Cubic Au2Ga from first principles

Au2Ga was modelled from Au2Si (Fm-3m; itself a constructed crystal) by replacing Si by Ga.

Method
r2SCAN: meta-GGA DFT (VASP), gave the structure
HSE06: hybrid DFT (VASP), relaxed for itself
PBEsol: plane-wave DFT (GPAW), relaxed for itself

Computing times, on virtual CPUs of a shared Intel Xeon server
Method | k-points | One run
r2SCAN (VASP) | 12×12×12 | not given
r2SCAN (GPAW) | 12×12×12 | 93 s on 2 CPUs
PBEsol (GPAW) | 12×12×12 | 56 s on 2 CPUs
OFR2 (VASP) | 12×12×12 | not given
SCAN (VASP) | 12×12×12 | not given
HSE06 (VASP) | 10×10×10 | not given
RPA@r2SCAN (VASP) | n/a | not given
One run is the wall time to compute the 3-atom cell from scratch, at fixed geometry with those k-points, plus any analysis of its bands, orbitals and charges, which differs between methods. HSE06 (VASP) takes its exact exchange from every second k-point along each axis. The RPA's time for a cell covers about twenty starts of its program, on the primitive cell and several k-meshes, which count as one run.

HSE06 tends to make a metal's bands too wide and its moments too large, so a GGA is often nearer to measurement. The density of states is a broadened average over interpolated bands, and can be 20% or more from the value at the Fermi level itself.

Structure
The crystal is cubic (Fm-3m). Its primitive cell in fractional coordinates:
a, b, c = 4.303, 4.303, 4.303 Å; α, β, γ = 60°, 60°, 60°
Ga 0 0 0
Au 0.25 0.25 0.25
Au 0.75 0.75 0.75

Properties
Formation energy (eV/atom): r2SCAN gives −0.116, HSE06 gives −0.081, PBEsol gives −0.123
Volume per atom (Å³): r2SCAN gives 18.78, HSE06 gives 18.97, PBEsol gives 18.62
Bulk modulus (GPa): r2SCAN gives 113, PBEsol gives 121
Density of states at E_F (states/eV per atom): r2SCAN gives 0.34, HSE06 gives 0.31, PBEsol gives 0.35
Shear modulus (GPa): r2SCAN gives 10, PBEsol gives 10
Debye temperature from elasticity (K): r2SCAN gives 110, PBEsol gives 108

It has no band gap in r2SCAN. It has none in HSE06 either. Local-orbital BLYP in the program SIESTA disagrees on the volume per atom, giving 21.10 Å³.

Stability
At 0 K, PBEsol finds no imaginary vibration at the zone centre, though local-orbital BLYP in the program SIESTA finds almost no stiffness against one strain. The RPA's numerical error is about 5 meV per atom in a crystal with a clear gap and 15 in one without, or at times three times that, so it doesn't resolve smaller differences. In RPA@r2SCAN (VASP), at the r2SCAN geometry, this crystal's formation energy from the elements is −0.050 eV/atom.